Relaxed crystal structures

MgCr2 (Fd-3m), no spin, relaxed in r2SCAN:
{"group": "Fd-3m", "origin": 2, "cell": {"a": 6.944}, "sites": [["Mg", "8a", 0.125, 0.125, 0.125], ["Cr", "16d", 0.5, 0.5, 0.5]]}
